Relaxed structures from a DFT study of a free-standing 0.77 nm thick (100) film of NiSi (Pnma); 12 atomic layers, both faces Si-terminated and cut 0.87 Å above the next Ni layer, with 5.4 O atoms/nm² adsorbed in an ordered layer on the top face

They can include metastable forms, forms that only their symmetry keeps from distorting, and reference structures, such as a clean host or a free molecule. Many lattices were held, and may come from another functional.

A film (6 Ni, 1 O and 6 Si atoms), relaxed in PBEsol:
13
Lattice="3.3378 0 0 0 5.5713 0 0 0 21.9" pbc="T T F"
Si 2.509 5.071 7.563
Ni 2.512 1.706 8.347
Ni 0.838 3.803 8.479
Si 0.841 0.506 9.231
Si 2.503 3.238 10.013
Ni 2.502 1.024 10.908
Ni 0.832 4.541 11.004
Si 0.83 2.322 11.814
Si 2.494 5.093 12.604
Ni 2.492 1.749 13.486
Ni 0.821 3.874 13.597
Si 0.822 0.453 14.353
O 2.49 3.304 14.459

A film (6 Ni, 1 O and 6 Si atoms), relaxed in PBEsol:
13
Lattice="3.3378 0 0 0 5.5713 0 0 0 21.9" pbc="T T F"
Si 2.508 5.034 7.578
Ni 2.508 1.692 8.325
Ni 0.839 3.754 8.411
Si 0.838 0.538 9.207
Si 2.505 3.248 9.976
Ni 2.505 1.063 10.9
Ni 0.833 4.567 10.893
Si 0.837 2.373 11.88
Si 2.5 5.049 12.529
Ni 2.521 1.765 13.376
Ni 0.83 3.966 13.508
Si 0.817 0.404 14.58
O 2.445 0.91 15.202

A film (6 Ni, 1 O and 6 Si atoms), relaxed in PBEsol:
13
Lattice="3.3378 0 0 0 5.5713 0 0 0 21.9" pbc="T T F"
Si 2.592 5.104 7.599
Ni 2.592 1.76 8.346
Ni 0.923 3.823 8.432
Si 0.924 0.608 9.229
Si 2.595 3.316 9.997
Ni 2.597 1.132 10.923
Ni 0.932 4.637 10.915
Si 0.924 2.444 11.901
Si 2.604 5.12 12.552
Ni 2.558 1.839 13.401
Ni 0.937 4.037 13.531
Si 0.97 0.48 14.595
O 2.727 0.991 15.226

A film (6 Ni, 1 O and 6 Si atoms), relaxed in PBEsol:
13
Lattice="3.3378 0 0 0 5.5713 0 0 0 21.9" pbc="T T F"
Si 2.5 5.141 7.632
Ni 2.5 1.79 8.405
Ni 0.831 3.866 8.503
Si 0.831 0.617 9.281
Si 2.5 3.349 10.05
Ni 2.5 1.161 10.966
Ni 0.831 4.669 11.012
Si 0.831 2.471 11.921
Si 2.5 5.15 12.636
Ni 2.5 1.754 13.475
Ni 0.831 3.954 13.611
Si 0.831 0.691 14.516
O 0.831 4.856 15.299

A film (6 Ni, 1 O and 6 Si atoms), relaxed in r2SCAN:
13
Lattice="3.3378 0 0 0 5.5713 0 0 0 21.9" pbc="T T F"
Si 2.5 5.145 7.615
Ni 2.5 1.777 8.408
Ni 0.831 3.881 8.493
Si 0.831 0.599 9.261
Si 2.5 3.335 10.049
Ni 2.5 1.166 10.974
Ni 0.831 4.663 11.001
Si 0.831 2.478 11.917
Si 2.5 5.161 12.638
Ni 2.5 1.744 13.494
Ni 0.831 3.968 13.603
Si 0.831 0.691 14.548
O 0.831 4.86 15.305
